Relaxed structures: R-3m Sb(0001) on R-3m Y2C(0001)

9 cells of Sb(0001) on 13 of Y2C(0001), with [11-20] along [52-70]; the film is strained by +0.2% and +0.2% in the plane and −0.3% along its normal. The learned potential PET-MAD placed the film on the substrate, for up to three pairs of terminations. DFT then relaxed up to 6 Å on each side of the interface, with the rest of the substrate held and the rest of the film rigid, and the same atoms of each slab alone.

The interface (C26Sb72Y52), relaxed in r2SCAN+rVV10:
150
Lattice="-3.6102 12.506 0 -9.0255 -9.3795 0 0 0 38.4" pbc="T T F"
Y -9.008 -7.283 7.139
Y -7.203 -4.156 7.139
Y -9.008 -1.03 7.139
Y -5.398 -1.03 7.139
Y -1.788 -1.03 7.139
Y -10.813 2.097 7.139
Y -7.203 2.097 7.139
Y -3.593 2.097 7.139
Y -9.008 5.223 7.139
Y -5.398 5.223 7.139
Y -1.788 5.223 7.139
Y -7.203 8.35 7.139
Y -3.593 8.35 7.139
C -9.011 -5.197 8.433
C -5.401 -5.197 8.433
C -10.816 -2.07 8.433
C -7.206 -2.07 8.433
C -3.596 -2.07 8.433
C -9.011 1.056 8.433
C -5.401 1.056 8.433
C -1.791 1.056 8.433
C -10.816 4.183 8.433
C -7.206 4.183 8.433
C -3.596 4.183 8.433
C -5.401 7.309 8.433
C -3.596 10.436 8.433
Y -7.201 -6.24 9.818
Y -9.006 -3.114 9.818
Y -5.396 -3.114 9.818
Y -10.811 0.013 9.818
Y -7.201 0.013 9.818
Y -3.59 0.013 9.818
Y -12.616 3.139 9.818
Y -9.006 3.139 9.818
Y -5.396 3.139 9.818
Y -1.785 3.139 9.818
Y -7.201 6.266 9.818
Y -3.59 6.266 9.818
Y -5.396 9.392 9.818
Y -5.412 -5.243 13.045
Y -9.06 -5.228 13.133
Y -7.275 -2.045 13.092
Y -3.601 -2.048 13.095
Y -5.393 7.315 13.14
Y -10.877 -2.05 13.198
Y -5.438 1.041 13.198
Y -1.798 1.045 13.223
Y -10.813 4.132 13.231
Y -7.225 4.129 13.188
Y -3.592 4.169 13.197
Y -9.053 1.072 13.271
Y -3.597 10.46 13.257
C -5.45 -3.113 14.339
C -9.072 -3.118 14.425
C -7.205 6.251 14.397
C -7.213 -6.284 14.49
C -3.637 -0.003 14.493
C -5.424 3.098 14.547
C -5.414 9.413 14.517
C -9.021 -9.351 14.644
C -7.249 0.014 14.587
C -8.999 3.122 14.649
C -1.781 3.13 14.556
C -3.601 6.286 14.562
C -10.88 0.029 14.677
Y -7.2 -4.189 15.661
Y -7.287 8.385 15.7
Y -5.449 -1.151 15.789
Y -9.046 -1.074 15.831
Y -5.388 5.212 15.79
Y -8.961 5.309 15.835
Y -8.975 -7.285 15.889
Y -1.904 -1.038 15.888
Y -7.194 2.059 15.945
Y -3.618 2.102 15.878
Y -1.761 5.217 15.89
Y -3.694 8.355 15.92
Y -10.842 2.126 16.018
Sb -6.742 6.66 18.071
Sb -8.412 -3.03 18.166
Sb -4.335 0.138 18.214
Sb -5.745 -4.64 18.394
Sb -3.481 -2.595 18.483
Sb -1.707 2.751 18.501
Sb -10.194 4.55 18.485
Sb -3.968 10.886 18.503
Sb -8.768 0.536 18.617
Sb -5.53 3.593 18.58
Sb -2.944 6.592 18.611
Sb -8.207 3.004 19.941
Sb -8.879 -8.553 19.973
Sb -6.984 -1.171 20.047
Sb -11.291 -0.191 19.992
Sb -10.061 -4.307 20.138
Sb -3.892 1.95 20.292
Sb -5.202 5.976 20.296
Sb -9.28 -1.888 22.127
Sb -8.198 -6.121 22.218
Sb -5.201 -2.98 22.236
Sb -6.43 1.143 22.163
Sb -10.616 2.239 22.182
Sb -4.579 8.476 22.229
Sb -2.184 0.113 22.256
Sb -3.365 4.343 22.286
Sb -7.613 5.361 22.263
Sb -7.604 -3.663 23.752
Sb -4.596 -0.536 23.752
Sb -8.808 0.506 23.752
Sb -1.587 2.59 23.752
Sb -5.799 3.633 23.752
Sb -10.011 4.675 23.752
Sb -2.791 6.759 23.752
Sb -7.003 7.801 23.752
Sb -3.994 10.928 23.752
Sb -8.808 -8.526 26.008
Sb -5.799 -5.399 26.008
Sb -10.011 -4.357 26.008
Sb -2.791 -2.273 26.008
Sb -7.003 -1.231 26.008
Sb -11.215 -0.189 26.008
Sb -3.994 1.896 26.008
Sb -8.206 2.938 26.008
Sb -5.198 6.064 26.008
Sb -8.202 -6.092 27.492
Sb -5.193 -2.965 27.492
Sb -9.405 -1.923 27.492
Sb -2.184 0.161 27.492
Sb -6.396 1.203 27.492
Sb -10.608 2.246 27.492
Sb -3.388 4.33 27.492
Sb -7.6 5.372 27.492
Sb -4.591 8.499 27.492
Sb -7.604 -3.658 29.806
Sb -4.595 -0.531 29.806
Sb -8.807 0.511 29.806
Sb -1.587 2.595 29.806
Sb -5.798 3.637 29.806
Sb -10.01 4.679 29.806
Sb -2.79 6.764 29.806
Sb -7.002 7.806 29.806
Sb -3.993 10.932 29.806
Sb -8.808 -8.521 31.299
Sb -5.8 -5.395 31.299
Sb -10.012 -4.353 31.299
Sb -2.791 -2.268 31.299
Sb -7.003 -1.226 31.299
Sb -11.215 -0.184 31.299
Sb -3.995 1.9 31.299
Sb -8.207 2.942 31.299
Sb -5.198 6.069 31.299

The strained slab of R-3m Sb(0001) alone (Sb72), relaxed in r2SCAN+rVV10:
72
Lattice="-3.6102 12.506 0 -9.0255 -9.3795 0 0 0 25.92" pbc="T T F"
Sb -8.131 -4.229 6.519
Sb -5.124 -1.102 6.519
Sb -9.335 -0.06 6.519
Sb -2.115 2.025 6.519
Sb -6.327 3.066 6.518
Sb -10.539 4.109 6.518
Sb -3.318 6.192 6.519
Sb -7.53 7.235 6.518
Sb -4.522 10.361 6.519
Sb -6.326 -5.963 8.034
Sb -3.318 -2.837 8.034
Sb -7.529 -1.794 8.035
Sb -0.309 0.29 8.034
Sb -4.521 1.332 8.034
Sb -8.733 2.374 8.034
Sb -1.512 4.459 8.034
Sb -5.725 5.501 8.034
Sb -2.716 8.627 8.034
Sb -8.736 -6.661 10.339
Sb -5.727 -3.535 10.34
Sb -9.939 -2.492 10.34
Sb -2.719 -0.408 10.34
Sb -6.931 0.634 10.34
Sb -11.143 1.676 10.34
Sb -3.922 3.761 10.339
Sb -8.134 4.803 10.34
Sb -5.126 7.929 10.339
Sb -8.133 -4.225 11.842
Sb -5.124 -1.098 11.842
Sb -9.336 -0.056 11.842
Sb -2.116 2.029 11.842
Sb -6.328 3.071 11.842
Sb -10.54 4.113 11.842
Sb -3.319 6.197 11.842
Sb -7.531 7.239 11.842
Sb -4.523 10.366 11.842
Sb -6.328 -5.962 14.097
Sb -3.319 -2.835 14.097
Sb -7.531 -1.793 14.097
Sb -0.311 0.291 14.097
Sb -4.523 1.334 14.097
Sb -8.735 2.376 14.097
Sb -1.514 4.46 14.097
Sb -5.726 5.502 14.097
Sb -2.717 8.629 14.097
Sb -8.73 -6.654 15.582
Sb -5.721 -3.527 15.582
Sb -9.933 -2.485 15.582
Sb -2.713 -0.401 15.582
Sb -6.925 0.641 15.582
Sb -11.137 1.684 15.582
Sb -3.916 3.768 15.582
Sb -8.128 4.81 15.582
Sb -5.12 7.937 15.582
Sb -8.132 -4.22 17.895
Sb -5.123 -1.093 17.895
Sb -9.335 -0.051 17.895
Sb -2.115 2.033 17.895
Sb -6.327 3.075 17.895
Sb -10.539 4.117 17.895
Sb -3.318 6.202 17.895
Sb -7.53 7.244 17.895
Sb -4.522 10.37 17.895
Sb -6.328 -5.957 19.389
Sb -3.32 -2.83 19.389
Sb -7.532 -1.788 19.389
Sb -0.311 0.296 19.389
Sb -4.523 1.338 19.389
Sb -8.735 2.38 19.389
Sb -1.515 4.465 19.389
Sb -5.727 5.507 19.389
Sb -2.718 8.633 19.389
